Relaxed structures from a DFT study of Pt on Ni's site in NiSi (Pnma)

They can include metastable forms and reference structures, such as a clean host or a free molecule. Learned potentials proposed many of the starting structures, and made any amorphous part.

A periodic cell (Ni47PtSi48), relaxed in PBEsol:
96
Lattice="0 0 -11.022 0 -10.0772 -5.511 -10.1986 0 -5.511" pbc="T T T"
Ni -10.145 -9.238 -21.015
Si -9.291 -9.236 -18.81
Si -9.296 -5.884 -18.815
Ni -7.699 -7.56 -18.26
Ni -5.142 -7.564 -17.571
Si -6.745 -9.227 -17.001
Si -6.733 -5.887 -17.016
Si -8.564 -7.563 -16.06
Si -3.45 -7.565 -16.063
Si -8.563 -4.208 -16.062
Si -8.562 -0.835 -16.061
Ni -10.149 -9.24 -15.505
Ni -5.046 -9.228 -15.507
Ni -10.146 -5.882 -15.504
Ni -5.043 -5.903 -15.51
Ni -10.141 -2.521 -15.507
Ni -7.604 -9.233 -14.809
Ni -2.49 -9.235 -14.811
Ni -7.609 -5.889 -14.814
Ni -2.492 -5.887 -14.815
Ni -7.631 -2.523 -14.809
Si -6.011 -7.564 -14.255
Si -0.905 -7.559 -14.263
Si -6.034 -4.285 -14.196
Si -6.034 -0.758 -14.196
Si -9.295 -9.236 -13.304
Si -4.18 -9.227 -13.311
Si -9.292 -5.883 -13.299
Si -4.178 -5.88 -13.304
Si -9.29 -2.522 -13.297
Si -4.142 -2.521 -13.19
Ni -2.591 -7.553 -12.751
Ni -7.699 -7.56 -12.748
Ni -7.713 -4.21 -12.728
Ni -2.587 -4.213 -12.739
Ni -7.713 -0.833 -12.728
Ni -2.587 -0.83 -12.739
Ni -5.142 -7.556 -12.06
Ni -0.047 -7.557 -12.059
Ni -0.048 -4.2 -12.06
Ni -5.147 -4.222 -12.032
Ni -5.147 -0.82 -12.032
Si -6.733 -9.233 -11.505
Si -1.62 -9.231 -11.522
Si -6.745 -5.893 -11.49
Si -1.63 -5.882 -11.499
Si -6.736 -2.521 -11.509
Si -1.629 -2.521 -11.504
Si -3.45 -7.556 -10.551
Si -8.564 -7.557 -10.548
Si -8.565 -4.202 -10.533
Si -3.454 -4.207 -10.531
Si -8.565 -0.841 -10.533
Si -3.454 -0.836 -10.532
Ni -5.044 -9.219 -9.999
Ni -10.149 -5.88 -9.994
Ni -5.046 -5.892 -9.996
Ni -10.152 -2.521 -9.994
Ni -5.05 -2.521 -10
Ni -7.609 -9.231 -9.304
Ni -2.492 -9.233 -9.304
Ni -7.604 -5.887 -9.297
Ni -2.49 -5.885 -9.299
Ni -7.598 -2.521 -9.301
Ni -2.493 -2.521 -9.305
Si -0.905 -7.562 -8.752
Si -6.009 -4.207 -8.763
Si -0.9 -4.2 -8.755
Si -6.009 -0.835 -8.763
Si -0.9 -0.843 -8.755
Si -6.01 -7.556 -8.744
Si -4.177 -9.24 -7.793
Si -4.18 -5.893 -7.8
Si -9.287 -2.521 -7.795
Si -4.186 -2.521 -7.805
Ni -7.704 -4.228 -7.253
Ni -2.588 -4.201 -7.253
Ni -7.704 -0.815 -7.253
Ni -2.588 -0.842 -7.253
Ni -2.591 -7.567 -7.24
Ni -5.141 -4.226 -6.577
Ni -5.141 -0.817 -6.577
Ni -0.046 -7.563 -6.547
Ni -0.044 -4.2 -6.547
Ni -0.044 -0.843 -6.548
Si -6.803 -2.522 -6.076
Si -1.63 -9.238 -5.988
Si -1.62 -5.888 -6.01
Si -1.63 -2.521 -6.003
Si -3.409 -4.245 -5.075
Si -3.409 -0.798 -5.076
Pt -5.073 -2.521 -4.468
Ni -2.484 -2.521 -3.783
Si -0.911 -4.201 -3.24
Si -0.911 -0.841 -3.24
Ni -0.048 -0.843 -1.038
